Relaxed point defects in SiS6Tl4C (P-1)

Each is one defect in a periodic cell, named by the atoms that it adds and removes. Nearby atoms may have rearranged, and its site needn't be the most stable one. Unless it was free, the lattice is the bulk crystal's, which may come from another functional.

B in place of one C atom (BC5S36Si6Tl24, charge -1), relaxed in r2SCAN+rVV10:
72
Lattice="8.9538 -6.2682 0.0636 -1.9512 -11.6095 -0.1989 -4.0367 -1.9564 -15.532" pbc="T T T"
S 2.235 -13.801 -15.551
S -4.383 -13.477 -15.636
S -0.104 -7.862 -15.502
Tl 3.667 -16.804 -14.273
Si 0.577 -14.444 -14.27
Tl 1.314 -10.837 -14.248
Si -1.767 -8.495 -14.22
Si 4.863 -8.778 -14.095
Tl -0.971 -4.901 -14.13
S 0.631 -16.505 -14.006
S -1.722 -10.557 -13.934
S -4.03 -4.571 -13.876
Tl 3.838 -13.602 -12.598
Tl -2.737 -13.375 -12.644
S 0.497 -13.343 -12.507
Tl 1.499 -7.645 -12.54
S -1.86 -7.393 -12.463
S 4.763 -7.683 -12.331
S 4.394 -16.127 -10.951
S 2.077 -10.218 -10.898
S -0.309 -4.337 -10.915
Tl 0.796 -16.082 -10.838
Tl 5.283 -10.384 -10.756
Tl -1.437 -10.15 -10.824
S -2.642 -13.062 -9.797
S 3.988 -13.453 -9.675
C 4.641 -15.048 -9.637
C 2.321 -9.137 -9.59
S 1.638 -7.549 -9.628
B -0.043 -3.172 -9.53
Tl -1.411 -6.59 -9.062
Tl 0.791 -12.687 -9.049
Tl 5.262 -6.932 -8.948
S -3.366 -9.294 -8.387
S 3.293 -9.607 -8.28
S 0.991 -3.689 -8.146
S 2.079 -16.143 -7.405
S -0.313 -10.221 -7.394
S 6.298 -10.523 -7.267
Tl -2.175 -12.954 -6.858
Tl 4.452 -13.184 -6.682
Tl 2.133 -7.161 -6.677
C 3.029 -16.668 -6.103
C 0.66 -10.708 -6.093
S 1.32 -12.302 -6.046
S -1.036 -6.348 -5.99
C -1.691 -4.754 -6.025
S 5.605 -6.666 -5.864
Tl -2.257 -9.461 -4.907
S 3.297 -15.584 -4.793
Tl 4.341 -9.741 -4.798
S 0.926 -9.61 -4.795
Tl 2.02 -3.771 -4.809
S -1.434 -3.664 -4.721
S -1.809 -12.132 -3.317
S 4.803 -12.444 -3.234
S 2.476 -6.491 -3.184
Tl 1.428 -12.175 -3.118
Tl -0.893 -6.211 -3.077
Tl 5.736 -6.526 -2.951
S 6.999 -15.236 -1.782
S 4.665 -9.278 -1.745
S 2.337 -3.322 -1.705
Si -1.898 -11.028 -1.551
Si 4.726 -11.341 -1.469
Tl 3.943 -14.952 -1.448
Tl 1.629 -8.995 -1.405
Si 2.391 -5.382 -1.422
Tl -0.678 -3.038 -1.353
S 3.069 -11.985 -0.195
S 0.729 -6.037 -0.151
S 7.348 -6.342 -0.02
